Relaxed crystal structures

LaYO3 (P3m1), relaxed in HSE06:
{"group": "P3m1", "cell": {"a": 3.79, "c": 5.999}, "sites": [["La", "1b", "1/3", "2/3", 0.2735], ["Y", "1c", "2/3", "1/3", 0.7778], ["O", "1a", 0, 0, 0.0382], ["O", "1c", "2/3", "1/3", 0.4078], ["O", "1b", "1/3", "2/3", 0.7037]]}

SrLaO2F (P3m1), relaxed in HSE06:
{"group": "P3m1", "cell": {"a": 4.054, "c": 5.968}, "sites": [["La", "1b", "1/3", "2/3", 0.26], ["Sr", "1c", "2/3", "1/3", 0.7395], ["F", "1a", 0, 0, 0.0014], ["O", "1c", "2/3", "1/3", 0.3072], ["O", "1b", "1/3", "2/3", 0.6341]]}

LaOF (P4/nmm), relaxed in HSE06:
{"group": "P4/nmm", "origin": 2, "cell": {"a": 4.012, "c": 5.987}, "sites": [["La", "2c", 0.25, 0.25, 0.2049], ["O", "2a", 0.75, 0.25, 0], ["F", "2c", 0.25, 0.25, 0.6089]]}

La2YO4F (R-3m), relaxed in HSE06:
{"group": "R-3m", "cell": {"a": 3.967, "c": 27.754}, "sites": [["Y", "3a", 0, 0, 0], ["F", "3b", 0, 0, 0.5], ["La", "6c", 0, 0, 0.2276], ["O", "6c", 0, 0, 0.3054], ["O", "6c", 0, 0, 0.0919]]}
